Relaxed structures from a DFT study of gaseous MoBr(CO)4; name: bromotetracarbonylmolybdenum

They can include metastable forms and fragments. An ion may have rearranged or come apart. Learned potentials proposed many of the starting structures.

The neutral form of MoBr(CO)4 (1 Br, 4 C, 1 Mo and 4 O atoms, doublet), relaxed in ωB97X-D3(BJ):
10
pbc="F F F"
Mo 0.13 0.372 0.253
Br 1.311 1.986 1.712
C 1.588 -1.01 0.685
O 2.364 -1.812 0.883
C -1.12 -1.138 0.588
O -1.814 -2.01 0.831
C 0.426 -0.204 -1.624
O 0.651 -0.521 -2.697
C -1.365 1.793 -0.191
O -2.172 2.543 -0.439

The cation of MoBr(CO)4 (1 Br, 4 C, 1 Mo and 4 O atoms, charge +1, singlet), relaxed in ωB97X-D3(BJ):
10
pbc="F F F"
Mo 0.427 0.446 0.588
Br 1.14 2.524 1.434
C 1.134 -1.484 0.238
O 1.565 -2.507 0.061
C -1.058 -0.845 1.18
O -1.892 -1.505 1.549
C 0.888 0.391 -1.365
O 1.155 0.419 -2.46
C -1.223 1.082 -0.349
O -2.136 1.48 -0.876

The anion of MoBr(CO)4 (1 Br, 4 C, 1 Mo and 4 O atoms, charge -1, singlet), relaxed in ωB97X-D3(BJ):
10
pbc="F F F"
Mo 0.384 -0.255 -0.327
Br 2.149 -1.426 -1.831
C 0.013 -1.938 0.757
O -0.283 -2.814 1.435
C 0.589 1.538 -1.27
O 0.613 2.594 -1.716
C 0.356 0.718 1.329
O 0.353 1.307 2.332
C -1.513 0.049 -0.343
O -2.662 0.226 -0.365
